Relaxed surfaces of YHf5N6 (C2/m)

Miller indices refer to the conventional cell with roughly a = 5.6 Å, b = 9.7 Å, c = 5.6 Å, beta = 109.3°. A slab's termination, or an adsorbate's site, needn't be the most stable one. Unless it was free, the lattice is the bulk crystal's, which may come from another functional.

A (10-1) slab (20 Hf, 24 N and 4 Y atoms), relaxed in r2SCAN:
48
Lattice="6.4762 0 0 0 9.6995 0 0 0 22.2911" pbc="T T F"
N 3.22 0 7.647
Y 1.622 4.85 7.575
N 0.012 0 7.703
N 3.299 3.171 7.715
N 6.414 3.174 7.71
N 3.299 6.529 7.715
N 6.414 6.525 7.71
Hf 4.854 4.85 7.796
Hf 1.612 1.58 7.867
Hf 4.864 1.603 7.865
Hf 1.612 8.119 7.867
Hf 4.864 8.097 7.865
N 4.853 4.85 9.828
N 1.573 1.661 9.943
N 4.903 1.68 9.939
N 1.62 4.85 9.88
N 1.573 8.038 9.943
N 4.903 8.02 9.939
Y 3.247 0 10.087
Hf 6.464 0 10.078
Hf 0.023 3.262 10.067
Hf 3.212 3.261 10.06
Hf 0.023 6.438 10.067
Hf 3.212 6.439 10.06
Hf 1.593 1.588 12.224
Hf 4.88 1.589 12.231
Hf 1.627 4.85 12.213
Y 4.844 4.85 12.204
Hf 1.593 8.112 12.224
Hf 4.88 8.111 12.231
N 0.043 3.188 12.348
N 0.043 6.511 12.348
N 6.472 0 12.411
N 3.189 3.17 12.352
N 3.189 6.53 12.352
N 3.239 0 12.463
Hf 3.228 3.247 14.426
Hf 0.003 3.27 14.424
Hf 0.003 6.43 14.424
Hf 3.228 6.453 14.426
Hf 3.238 0 14.495
N 1.678 1.676 14.581
N 4.792 1.679 14.576
N 1.604 4.85 14.588
N 4.872 4.85 14.644
N 1.678 8.024 14.581
N 4.792 8.02 14.576
Y 6.47 0 14.716

A (10-1) slab with H added as an adsorbate (1 H, 20 Hf, 24 N and 4 Y atoms), relaxed in r2SCAN with the first 24 atoms held:
49
Lattice="6.4762 0 0 0 9.6995 0 0 0 22.2911" pbc="T T F"
Y 1.622 4.85 6.325
N 3.22 0 6.397
N 0.012 0 6.453
N 3.299 3.171 6.465
N 6.414 3.174 6.46
Hf 4.854 4.85 6.546
N 3.299 6.529 6.465
N 6.414 6.525 6.46
Hf 1.612 1.58 6.617
Hf 4.864 1.603 6.615
Hf 1.612 8.119 6.617
Hf 4.864 8.097 6.615
N 1.62 4.85 8.63
N 4.853 4.85 8.578
N 1.573 1.661 8.693
N 4.903 1.68 8.689
N 1.573 8.038 8.693
N 4.903 8.02 8.689
Y 3.247 0 8.837
Hf 6.464 0 8.828
Hf 0.023 3.262 8.817
Hf 3.212 3.261 8.81
Hf 0.023 6.438 8.817
Hf 3.212 6.439 8.81
Y 4.848 4.85 10.946
Hf 1.597 1.562 10.99
Hf 4.869 1.572 10.993
Hf 1.625 4.85 10.953
Hf 1.597 8.137 10.99
Hf 4.869 8.128 10.993
N 0.044 3.177 11.092
N 3.183 3.171 11.099
N 0.044 6.522 11.092
N 3.183 6.529 11.099
N 3.241 0 11.228
N 6.467 0 11.185
N 4.818 1.742 13.213
Hf 0.011 3.273 13.16
Hf 3.232 3.251 13.17
Hf 0.011 6.427 13.16
Hf 3.232 6.448 13.17
N 4.818 7.958 13.214
N 1.609 4.85 13.326
Hf 3.207 0 13.381
N 1.666 1.67 13.352
N 4.871 4.85 13.385
N 1.666 8.029 13.352
Y 6.385 0 13.563
H 4.115 -0.001 15.135

A (10-1) slab with S added as an adsorbate (20 Hf, 24 N, 1 S and 4 Y atoms), relaxed in r2SCAN with the first 24 atoms held:
49
Lattice="6.4762 0 0 0 9.6995 0 0 0 22.2911" pbc="T T F"
Y 1.622 4.85 6.325
N 3.22 0 6.397
N 0.012 0 6.453
N 3.299 3.171 6.465
N 6.414 3.174 6.46
Hf 4.854 4.85 6.546
N 3.299 6.529 6.465
N 6.414 6.525 6.46
Hf 1.612 1.58 6.617
Hf 4.864 1.603 6.615
Hf 1.612 8.119 6.617
Hf 4.864 8.097 6.615
N 1.62 4.85 8.63
N 4.853 4.85 8.578
N 1.573 1.661 8.693
N 4.903 1.68 8.689
N 1.573 8.038 8.693
N 4.903 8.02 8.689
Y 3.247 0 8.837
Hf 6.464 0 8.828
Hf 0.023 3.262 8.817
Hf 3.212 3.261 8.81
Hf 0.023 6.438 8.817
Hf 3.212 6.439 8.81
Hf 1.629 4.85 10.946
Y 4.849 4.85 10.945
Hf 1.596 1.549 11.007
Hf 4.873 1.553 11.006
Hf 4.873 8.146 11.006
Hf 1.596 8.15 11.007
N 0.05 3.178 11.108
N 3.18 3.176 11.119
N 0.05 6.522 11.108
N 3.18 6.523 11.119
N 6.472 0 11.191
N 3.234 0 11.26
N 4.835 1.775 13.165
Hf 3.239 3.241 13.191
Hf 0.011 3.26 13.171
Hf 0.011 6.439 13.171
Hf 3.239 6.458 13.191
N 4.835 7.924 13.165
N 1.647 1.681 13.341
N 1.611 4.85 13.302
N 1.647 8.019 13.341
N 4.87 4.85 13.372
Hf 3.2 0 13.499
Y 6.339 0 13.754
S 4.297 0 15.649

A (10-1) slab with S added as an adsorbate (20 Hf, 24 N, 1 S and 4 Y atoms), relaxed in r2SCAN with the first 24 atoms held:
49
Lattice="6.4762 0 0 0 9.6995 0 0 0 22.2911" pbc="T T F"
Y 1.622 4.85 6.325
N 3.22 0 6.397
N 0.012 0 6.453
N 3.299 3.171 6.465
N 6.414 3.174 6.46
Hf 4.854 4.85 6.546
N 3.299 6.529 6.465
N 6.414 6.525 6.46
Hf 1.612 1.58 6.617
Hf 4.864 1.603 6.615
Hf 1.612 8.119 6.617
Hf 4.864 8.097 6.615
N 1.62 4.85 8.63
N 4.853 4.85 8.578
N 1.573 1.661 8.693
N 4.903 1.68 8.689
N 1.573 8.038 8.693
N 4.903 8.02 8.689
Y 3.247 0 8.837
Hf 6.464 0 8.828
Hf 0.023 3.262 8.817
Hf 3.212 3.261 8.81
Hf 0.023 6.438 8.817
Hf 3.212 6.439 8.81
Hf 1.607 1.571 10.989
Hf 4.866 1.57 10.992
Hf 1.642 4.872 10.961
Y 4.834 4.864 10.967
Hf 1.612 8.111 11.002
Hf 4.862 8.116 10.996
N 0.044 3.177 11.131
N 3.187 3.182 11.143
N 0.049 6.514 11.088
N 6.47 0.005 11.17
N 3.182 6.522 11.173
N 3.242 0.002 11.255
N 1.569 7.977 13.146
N 4.911 7.961 13.122
Hf 0.003 3.246 13.19
Hf 3.229 3.262 13.21
Hf 0.016 6.429 13.158
N 1.668 1.691 13.34
N 4.802 1.693 13.325
N 1.621 4.862 13.327
Hf 3.232 0.029 13.448
N 4.867 4.859 13.399
Hf 3.245 6.583 13.409
Y 6.467 9.665 13.558
S 3.278 8.403 15.519

A (10-1) slab with Cl added as an adsorbate (1 Cl, 20 Hf, 24 N and 4 Y atoms), relaxed in r2SCAN with the first 24 atoms held:
49
Lattice="6.4762 0 0 0 9.6995 0 0 0 22.2911" pbc="T T F"
Y 1.622 4.85 6.325
N 3.22 0 6.397
N 0.012 0 6.453
N 3.299 3.171 6.465
N 6.414 3.174 6.46
Hf 4.854 4.85 6.546
N 3.299 6.529 6.465
N 6.414 6.525 6.46
Hf 1.612 1.58 6.617
Hf 4.864 1.603 6.615
Hf 1.612 8.119 6.617
Hf 4.864 8.097 6.615
N 1.62 4.85 8.63
N 4.853 4.85 8.578
N 1.573 1.661 8.693
N 4.903 1.68 8.689
N 1.573 8.038 8.693
N 4.903 8.02 8.689
Y 3.247 0 8.837
Hf 6.464 0 8.828
Hf 0.023 3.262 8.817
Hf 3.212 3.261 8.81
Hf 0.023 6.438 8.817
Hf 3.212 6.439 8.81
Y 4.849 4.85 10.948
Hf 1.603 1.574 10.986
Hf 4.871 1.572 10.989
Hf 1.624 4.85 10.955
Hf 1.603 8.126 10.985
Hf 4.871 8.128 10.989
N 0.043 3.175 11.098
N 3.189 3.172 11.105
N 0.043 6.525 11.098
N 3.189 6.527 11.105
N 3.241 0 11.224
N 6.472 0 11.17
Hf 3.231 3.243 13.177
Hf 0.008 3.268 13.165
Hf 0.008 6.432 13.165
Hf 3.23 6.456 13.177
N 1.662 1.691 13.288
N 4.813 1.701 13.266
N 1.61 4.85 13.324
N 1.662 8.009 13.288
N 4.814 7.999 13.266
Hf 3.233 -0.001 13.383
N 4.871 4.85 13.381
Y 6.466 0.001 13.512
Cl 3.325 0 15.866

A (10-1) slab with Cl added as an adsorbate (1 Cl, 20 Hf, 24 N and 4 Y atoms), relaxed in r2SCAN with the first 24 atoms held:
49
Lattice="6.4762 0 0 0 9.6995 0 0 0 22.2911" pbc="T T F"
Y 1.622 4.85 6.325
N 3.22 0 6.397
N 0.012 0 6.453
N 3.299 3.171 6.465
N 6.414 3.174 6.46
Hf 4.854 4.85 6.546
N 3.299 6.529 6.465
N 6.414 6.525 6.46
Hf 1.612 1.58 6.617
Hf 4.864 1.603 6.615
Hf 1.612 8.119 6.617
Hf 4.864 8.097 6.615
N 1.62 4.85 8.63
N 4.853 4.85 8.578
N 1.573 1.661 8.693
N 4.903 1.68 8.689
N 1.573 8.038 8.693
N 4.903 8.02 8.689
Y 3.247 0 8.837
Hf 6.464 0 8.828
Hf 0.023 3.262 8.817
Hf 3.212 3.261 8.81
Hf 0.023 6.438 8.817
Hf 3.212 6.439 8.81
Y 4.848 4.85 10.947
Hf 1.595 1.565 10.993
Hf 4.88 1.572 10.988
Hf 1.624 4.85 10.952
Hf 1.595 8.135 10.993
Hf 4.88 8.128 10.988
N 0.045 3.176 11.095
N 3.184 3.172 11.1
N 0.045 6.523 11.095
N 3.184 6.528 11.1
N 3.239 0 11.237
N 6.473 0 11.185
N 4.815 1.729 13.206
Hf 3.233 3.247 13.171
Hf 0.01 3.271 13.163
Hf 0.01 6.428 13.163
Hf 3.233 6.453 13.171
N 4.815 7.971 13.206
N 1.669 1.67 13.338
N 1.61 4.85 13.322
N 1.669 8.029 13.338
Hf 3.224 0 13.358
N 4.872 4.85 13.383
Y 6.41 0 13.598
Cl 4.253 0 15.737

A (10-1) slab (20 Hf, 24 N and 4 Y atoms), relaxed in RPBE:
48
Lattice="6.5418 0 0 0 9.8034 0 0 0 22.3567" pbc="T T F"
N 3.251 0 7.628
Y 1.635 4.902 7.601
N 0.009 0 7.683
N 3.331 3.206 7.696
N 6.478 3.207 7.693
N 3.331 6.597 7.696
N 6.478 6.597 7.693
Hf 4.899 4.902 7.809
Hf 1.628 1.597 7.872
Hf 4.911 1.621 7.869
Hf 1.628 8.207 7.872
Hf 4.911 8.183 7.869
N 1.637 4.902 9.925
N 4.894 4.902 9.872
N 1.586 1.678 9.983
N 4.951 1.692 9.975
N 1.586 8.126 9.983
N 4.951 8.112 9.975
Y 3.276 0 10.102
Hf 6.533 0 10.083
Hf 0.017 3.293 10.085
Hf 3.244 3.287 10.071
Hf 0.017 6.51 10.085
Hf 3.244 6.516 10.071
Hf 1.607 1.609 12.271
Hf 4.922 1.615 12.286
Hf 1.633 4.902 12.273
Y 4.89 4.902 12.255
Hf 1.607 8.195 12.271
Hf 4.922 8.189 12.286
N 6.529 0 12.431
N 0.038 3.224 12.374
N 3.215 3.21 12.382
N 0.038 6.579 12.374
N 3.215 6.593 12.382
N 3.272 0 12.485
Hf 3.267 0 14.548
Hf 3.255 3.281 14.487
Hf 6.538 3.305 14.485
Hf 3.255 6.522 14.487
Hf 6.538 6.498 14.485
N 1.688 1.695 14.664
N 4.835 1.695 14.661
N 1.615 4.902 14.673
N 4.915 4.902 14.729
N 1.688 8.108 14.664
N 4.835 8.108 14.661
Y 6.531 0 14.756

A (10-1) slab with H added as an adsorbate (1 H, 20 Hf, 24 N and 4 Y atoms), relaxed in RPBE with the first 24 atoms held:
49
Lattice="6.5418 0 0 0 9.8034 0 0 0 22.3567" pbc="T T F"
N 0.009 0 6.433
N 3.251 0 6.378
N 3.331 3.206 6.446
N 6.478 3.207 6.443
Y 1.635 4.902 6.351
N 3.331 6.597 6.446
N 6.478 6.597 6.443
Hf 1.628 1.597 6.622
Hf 4.911 1.621 6.619
Hf 4.899 4.902 6.559
Hf 1.628 8.207 6.622
Hf 4.911 8.183 6.619
N 4.894 4.902 8.622
N 1.586 1.678 8.733
N 4.951 1.692 8.725
N 1.637 4.902 8.675
N 1.586 8.126 8.733
N 4.951 8.112 8.725
Hf 6.533 0 8.833
Hf 0.017 3.293 8.835
Hf 3.244 3.287 8.821
Hf 0.017 6.51 8.835
Hf 3.244 6.516 8.821
Y 3.276 0 8.852
Hf 1.624 1.588 11.036
Hf 4.907 1.591 11.045
Hf 1.634 4.902 11.014
Y 4.895 4.902 10.997
Hf 1.624 8.216 11.036
Hf 4.907 8.213 11.045
N 0.04 3.211 11.121
N 3.218 3.209 11.134
N 0.04 6.593 11.121
N 3.218 6.594 11.134
N 3.276 0 11.228
N 6.528 0 11.193
Hf 0.004 3.304 13.22
Hf 3.259 3.28 13.237
Hf 0.004 6.499 13.22
Hf 3.259 6.523 13.237
N 1.674 1.708 13.381
N 4.857 1.719 13.357
N 1.624 4.902 13.409
N 1.674 8.096 13.381
N 4.857 8.084 13.357
Hf 3.255 0 13.467
Y 6.522 0 13.547
N 4.915 4.902 13.465
H 3.355 0 15.418

A (10-1) slab with S added as an adsorbate (20 Hf, 24 N, 1 S and 4 Y atoms), relaxed in RPBE with the first 24 atoms held:
49
Lattice="6.5418 0 0 0 9.8034 0 0 0 22.3567" pbc="T T F"
N 0.009 0 6.433
N 3.251 0 6.378
N 3.331 3.206 6.446
N 6.478 3.207 6.443
Y 1.635 4.902 6.351
N 3.331 6.597 6.446
N 6.478 6.597 6.443
Hf 1.628 1.597 6.622
Hf 4.911 1.621 6.619
Hf 4.899 4.902 6.559
Hf 1.628 8.207 6.622
Hf 4.911 8.183 6.619
N 4.894 4.902 8.622
N 1.586 1.678 8.733
N 4.951 1.692 8.725
N 1.637 4.902 8.675
N 1.586 8.126 8.733
N 4.951 8.112 8.725
Hf 6.533 0 8.833
Hf 0.017 3.293 8.835
Hf 3.244 3.287 8.821
Hf 0.017 6.51 8.835
Hf 3.244 6.516 8.821
Y 3.276 0 8.852
Hf 1.64 4.902 10.999
Y 4.896 4.902 10.992
Hf 1.609 1.569 11.053
Hf 4.918 1.574 11.056
N 0.045 3.215 11.134
N 3.213 3.213 11.145
N 0.045 6.588 11.134
N 3.213 6.59 11.145
Hf 1.609 8.234 11.053
Hf 4.918 8.229 11.056
N 6.531 0 11.214
N 3.265 0 11.292
N 4.885 1.798 13.239
Hf 0.01 3.298 13.226
Hf 3.27 3.28 13.245
Hf 0.01 6.505 13.226
Hf 3.27 6.523 13.245
N 4.885 8.006 13.239
N 1.658 1.698 13.418
N 1.627 4.902 13.384
N 1.658 8.105 13.418
N 4.914 4.902 13.453
Hf 3.221 0 13.565
Y 6.392 0 13.821
S 4.334 0 15.733

A (10-1) slab with S added as an adsorbate (20 Hf, 24 N, 1 S and 4 Y atoms), relaxed in RPBE with the first 24 atoms held:
49
Lattice="6.5418 0 0 0 9.8034 0 0 0 22.3567" pbc="T T F"
N 0.009 0 6.433
N 3.251 0 6.378
N 3.331 3.206 6.446
N 6.478 3.207 6.443
Y 1.635 4.902 6.351
N 3.331 6.597 6.446
N 6.478 6.597 6.443
Hf 1.628 1.597 6.622
Hf 4.911 1.621 6.619
Hf 4.899 4.902 6.559
Hf 1.628 8.207 6.622
Hf 4.911 8.183 6.619
N 4.894 4.902 8.622
N 1.586 1.678 8.733
N 4.951 1.692 8.725
N 1.637 4.902 8.675
N 1.586 8.126 8.733
N 4.951 8.112 8.725
Hf 6.533 0 8.833
Hf 0.017 3.293 8.835
Hf 3.244 3.287 8.821
Hf 0.017 6.51 8.835
Hf 3.244 6.516 8.821
Y 3.276 0 8.852
Hf 1.623 1.593 11.033
Hf 4.912 1.595 11.041
Hf 1.653 4.924 11.014
Y 4.88 4.916 11.013
Hf 1.627 8.194 11.048
Hf 4.905 8.196 11.045
N 0.043 6.58 11.116
N 6.529 0.005 11.194
N 0.041 3.216 11.153
N 3.217 3.221 11.167
N 3.214 6.588 11.204
N 3.275 0.004 11.287
Hf 6.54 3.28 13.243
Hf 0.012 6.489 13.214
N 4.964 8.044 13.195
N 1.576 8.06 13.217
Hf 3.259 3.304 13.265
N 1.682 1.711 13.416
N 4.847 1.712 13.402
N 1.636 4.914 13.409
Hf 3.263 0.043 13.513
N 4.913 4.911 13.478
Hf 3.275 6.661 13.471
Y 6.53 9.768 13.595
S 3.295 8.511 15.604

A (131) slab (20 Hf, 24 N and 4 Y atoms), relaxed in RPBE:
48
Lattice="7.3124 0 0 -2.933 8.7758 0 0 0 22.3755" pbc="T T F"
N 6.576 2.197 7.635
Y -0.018 7.321 7.625
N 2.177 0.813 7.697
N 3.638 3.664 7.713
N 0.727 5.045 7.709
N 5.019 6.552 7.718
N 2.258 8.067 7.717
Hf 2.934 5.828 7.827
Hf 7.275 0.033 7.868
Hf 4.371 1.495 7.888
Hf 1.462 2.927 7.882
Hf 5.838 4.35 7.872
N 2.914 5.854 9.877
N -0.019 7.321 9.95
N 4.309 1.436 9.983
N 1.514 2.947 9.977
N -1.484 4.453 9.954
N 4.375 8.719 9.961
Hf 2.177 0.703 10.085
Y 6.573 2.196 10.109
Hf 3.652 3.658 10.115
Hf 0.702 5.146 10.094
Hf -2.171 6.6 10.097
Hf 2.148 8.038 10.095
Hf 0.02 0.012 12.281
Hf 4.34 1.45 12.279
Hf 1.467 2.904 12.281
Hf 5.828 4.392 12.261
Y 2.907 5.854 12.267
Hf -0.009 7.347 12.29
N 2.187 0.729 12.426
N 3.652 3.597 12.422
N 0.654 5.103 12.398
N -2.14 6.614 12.393
N 2.173 8.107 12.415
N 6.567 2.196 12.499
Hf 6.547 2.221 14.548
Hf 3.643 3.7 14.503
Hf 0.707 5.123 14.494
Hf 5.11 6.555 14.487
Hf 2.206 8.017 14.508
N 4.462 1.498 14.658
N 1.442 3.005 14.667
N 5.843 4.386 14.663
N 2.905 5.853 14.74
N -0.009 7.237 14.679
N 4.29 8.759 14.658
Y 2.186 0.729 14.751

A (131) slab with H added as an adsorbate (1 H, 20 Hf, 24 N and 4 Y atoms), relaxed in RPBE with the first 24 atoms held:
49
Lattice="7.3124 0 0 -2.933 8.7758 0 0 0 22.3755" pbc="T T F"
N 2.177 0.813 6.447
N 6.576 2.197 6.385
Y -0.018 7.321 6.375
N 3.638 3.664 6.463
N 0.727 5.045 6.459
N 5.019 6.552 6.468
N 2.258 8.067 6.467
Hf 7.275 0.033 6.618
Hf 4.371 1.495 6.638
Hf 1.462 2.927 6.632
Hf 5.838 4.35 6.622
Hf 2.934 5.828 6.577
N 2.914 5.854 8.627
N 4.309 1.436 8.733
N 1.514 2.947 8.727
N -1.484 4.453 8.704
N -0.019 7.321 8.7
N 4.375 8.719 8.711
Hf 2.177 0.703 8.835
Hf 0.702 5.146 8.844
Hf -2.171 6.6 8.847
Hf 2.148 8.038 8.845
Y 6.573 2.196 8.859
Hf 3.652 3.658 8.865
Hf 0.01 0.04 11.045
Hf 4.358 1.46 11.048
Hf 1.443 2.891 11.042
Hf 5.845 4.362 11.018
Y 2.906 5.855 11.011
Hf -0.022 7.358 11.039
N -2.147 6.612 11.144
N 2.193 0.734 11.191
N 3.65 3.599 11.174
N 0.655 5.107 11.152
N 2.163 8.107 11.168
N 6.566 2.194 11.251
Hf 0.701 5.125 13.248
Hf 5.114 6.558 13.233
N 1.477 3.031 13.333
Hf 3.636 3.707 13.253
Hf 2.197 8.015 13.261
N 4.286 8.709 13.333
N 4.441 1.5 13.398
N 5.844 4.388 13.398
N -0.021 7.249 13.427
Y 2.152 0.745 13.549
Hf 6.52 2.235 13.486
N 2.902 5.857 13.482
H -0.347 2.026 15.379

A (131) slab with H added as an adsorbate (1 H, 20 Hf, 24 N and 4 Y atoms), relaxed in RPBE with the first 24 atoms held:
49
Lattice="7.3124 0 0 -2.933 8.7758 0 0 0 22.3755" pbc="T T F"
N 2.177 0.813 6.447
N 6.576 2.197 6.385
Y -0.018 7.321 6.375
N 3.638 3.664 6.463
N 0.727 5.045 6.459
N 5.019 6.552 6.468
N 2.258 8.067 6.467
Hf 7.275 0.033 6.618
Hf 4.371 1.495 6.638
Hf 1.462 2.927 6.632
Hf 5.838 4.35 6.622
Hf 2.934 5.828 6.577
N 2.914 5.854 8.627
N 4.309 1.436 8.733
N 1.514 2.947 8.727
N -1.484 4.453 8.704
N -0.019 7.321 8.7
N 4.375 8.719 8.711
Hf 2.177 0.703 8.835
Hf 0.702 5.146 8.844
Hf -2.171 6.6 8.847
Hf 2.148 8.038 8.845
Y 6.573 2.196 8.859
Hf 3.652 3.658 8.865
Hf 0.056 0.025 11.043
Hf 4.308 1.436 11.044
Hf 1.478 2.876 11.038
Hf -1.469 4.395 11.015
Y 2.903 5.854 11.015
Hf -0.021 7.373 11.047
N 2.194 0.729 11.167
N 6.57 2.194 11.247
N 3.657 3.596 11.178
N 0.657 5.103 11.154
N -2.145 6.616 11.155
N 2.174 8.108 11.171
Hf 0.707 5.122 13.248
Hf 5.119 6.56 13.248
Hf 6.551 2.216 13.299
Hf 3.645 3.694 13.26
Hf 2.203 8.024 13.263
N 4.465 1.496 13.376
N 1.449 3.002 13.366
N -1.465 4.384 13.405
N -0.006 7.243 13.384
N 4.292 8.76 13.372
N 2.907 5.857 13.475
Y 2.189 0.731 13.838
H 2.151 0.771 15.91

A (131) slab with S added as an adsorbate (20 Hf, 24 N, 1 S and 4 Y atoms), relaxed in RPBE with the first 24 atoms held:
49
Lattice="7.3124 0 0 -2.933 8.7758 0 0 0 22.3755" pbc="T T F"
N 2.177 0.813 6.447
N 6.576 2.197 6.385
Y -0.018 7.321 6.375
N 3.638 3.664 6.463
N 0.727 5.045 6.459
N 5.019 6.552 6.468
N 2.258 8.067 6.467
Hf 7.275 0.033 6.618
Hf 4.371 1.495 6.638
Hf 1.462 2.927 6.632
Hf 5.838 4.35 6.622
Hf 2.934 5.828 6.577
N 2.914 5.854 8.627
N 4.309 1.436 8.733
N 1.514 2.947 8.727
N -1.484 4.453 8.704
N -0.019 7.321 8.7
N 4.375 8.719 8.711
Hf 2.177 0.703 8.835
Hf 0.702 5.146 8.844
Hf -2.171 6.6 8.847
Hf 2.148 8.038 8.845
Y 6.573 2.196 8.859
Hf 3.652 3.658 8.865
Hf -1.452 4.352 11.021
Y 2.904 5.857 11.009
Hf 0.024 0.048 11.058
Hf 4.346 1.453 11.063
Hf 1.452 2.866 11.054
Hf -0.035 7.382 11.05
N 2.194 0.732 11.203
N 3.666 3.604 11.174
N 0.658 5.117 11.163
N -2.147 6.599 11.151
N 2.152 8.104 11.184
N 6.567 2.193 11.288
N 1.521 3.069 13.238
Hf 5.112 6.558 13.239
N 4.281 8.643 13.241
Hf 3.647 3.691 13.254
Hf 0.714 5.123 13.261
Hf 2.183 8.032 13.277
N 4.427 1.498 13.414
N -1.459 4.387 13.391
N -0.038 7.262 13.419
N 2.901 5.858 13.469
Hf 6.546 2.221 13.581
Y 2.077 0.786 13.813
S 0.254 1.705 15.742

A (131) slab with S added as an adsorbate (20 Hf, 24 N, 1 S and 4 Y atoms), relaxed in RPBE with the first 24 atoms held:
49
Lattice="7.3124 0 0 -2.933 8.7758 0 0 0 22.3755" pbc="T T F"
N 2.177 0.813 6.447
N 6.576 2.197 6.385
Y -0.018 7.321 6.375
N 3.638 3.664 6.463
N 0.727 5.045 6.459
N 5.019 6.552 6.468
N 2.258 8.067 6.467
Hf 7.275 0.033 6.618
Hf 4.371 1.495 6.638
Hf 1.462 2.927 6.632
Hf 5.838 4.35 6.622
Hf 2.934 5.828 6.577
N 2.914 5.854 8.627
N 4.309 1.436 8.733
N 1.514 2.947 8.727
N -1.484 4.453 8.704
N -0.019 7.321 8.7
N 4.375 8.719 8.711
Hf 2.177 0.703 8.835
Hf 0.702 5.146 8.844
Hf -2.171 6.6 8.847
Hf 2.148 8.038 8.845
Y 6.573 2.196 8.859
Hf 3.652 3.658 8.865
Hf 0.014 0.044 11.048
Hf 4.362 1.457 11.041
Hf 1.434 2.914 11.049
Hf -1.446 4.384 11.016
Y 2.877 5.849 11.025
Hf -0.011 7.31 11.059
N 2.202 0.722 11.182
N 3.657 3.603 11.16
N 0.65 5.108 11.222
N -2.16 6.617 11.159
N 2.161 8.103 11.2
N 6.563 2.203 11.295
N 1.565 2.975 13.187
Hf 3.646 3.691 13.246
N 5.747 4.45 13.214
Hf 5.105 6.56 13.25
Hf 2.202 8.021 13.291
N 4.458 1.506 13.423
N -0.017 7.212 13.42
N 4.285 8.762 13.412
Y 2.184 0.744 13.546
Hf 6.546 2.257 13.522
Hf 0.673 5.039 13.524
N 2.9 5.844 13.496
S -0.019 3.57 15.593
